Relaxed crystal structures

YPd15Sn4 (P4/mmm), relaxed in r2SCAN:
{"group": "P4/mmm", "cell": {"a": 4.031, "c": 20.046}, "sites": [["Y", "1a", 0, 0, 0], ["Pd", "1c", 0.5, 0.5, 0], ["Pd", "2e", 0, 0.5, 0.5], ["Pd", "2h", 0.5, 0.5, 0.2032], ["Pd", "2h", 0.5, 0.5, 0.4008], ["Pd", "4i", 0, 0.5, 0.1049], ["Pd", "4i", 0, 0.5, 0.3017], ["Sn", "2g", 0, 0, 0.203], ["Sn", "2g", 0, 0, 0.401]]}

YMg4Pd15 (P4/mmm), relaxed in r2SCAN:
{"group": "P4/mmm", "cell": {"a": 3.994, "c": 19.566}, "sites": [["Y", "1a", 0, 0, 0], ["Mg", "2g", 0, 0, 0.2066], ["Mg", "2g", 0, 0, 0.4019], ["Pd", "1c", 0.5, 0.5, 0], ["Pd", "2e", 0, 0.5, 0.5], ["Pd", "2h", 0.5, 0.5, 0.2061], ["Pd", "2h", 0.5, 0.5, 0.4025], ["Pd", "4i", 0, 0.5, 0.1079], ["Pd", "4i", 0, 0.5, 0.3044]]}

Mg15HgIn4 (P4/mmm), relaxed in r2SCAN:
{"group": "P4/mmm", "cell": {"a": 4.44, "c": 22.149}, "sites": [["Mg", "1a", 0, 0, 0], ["Mg", "2e", 0, 0.5, 0.5], ["Mg", "2g", 0, 0, 0.1969], ["Mg", "2g", 0, 0, 0.399], ["Mg", "4i", 0, 0.5, 0.0964], ["Mg", "4i", 0, 0.5, 0.298], ["Hg", "1c", 0.5, 0.5, 0], ["In", "2h", 0.5, 0.5, 0.197], ["In", "2h", 0.5, 0.5, 0.3989]]}

ZrPd15In4 (P4/mmm), relaxed in r2SCAN:
{"group": "P4/mmm", "cell": {"a": 3.998, "c": 20.038}, "sites": [["Zr", "1a", 0, 0, 0], ["Pd", "1c", 0.5, 0.5, 0], ["Pd", "2e", 0, 0.5, 0.5], ["Pd", "2h", 0.5, 0.5, 0.1986], ["Pd", "2h", 0.5, 0.5, 0.3999], ["Pd", "4i", 0, 0.5, 0.0983], ["Pd", "4i", 0, 0.5, 0.2998], ["In", "2g", 0, 0, 0.2014], ["In", "2g", 0, 0, 0.3998]]}

Pd15PtCd4 (P4/mmm), relaxed in r2SCAN:
{"group": "P4/mmm", "cell": {"a": 3.963, "c": 20.002}, "sites": [["Pd", "1a", 0, 0, 0], ["Pd", "2e", 0, 0.5, 0.5], ["Pd", "2g", 0, 0, 0.1969], ["Pd", "2g", 0, 0, 0.3989], ["Pd", "4i", 0, 0.5, 0.0965], ["Pd", "4i", 0, 0.5, 0.2981], ["Pt", "1c", 0.5, 0.5, 0], ["Cd", "2h", 0.5, 0.5, 0.1975], ["Cd", "2h", 0.5, 0.5, 0.399]]}
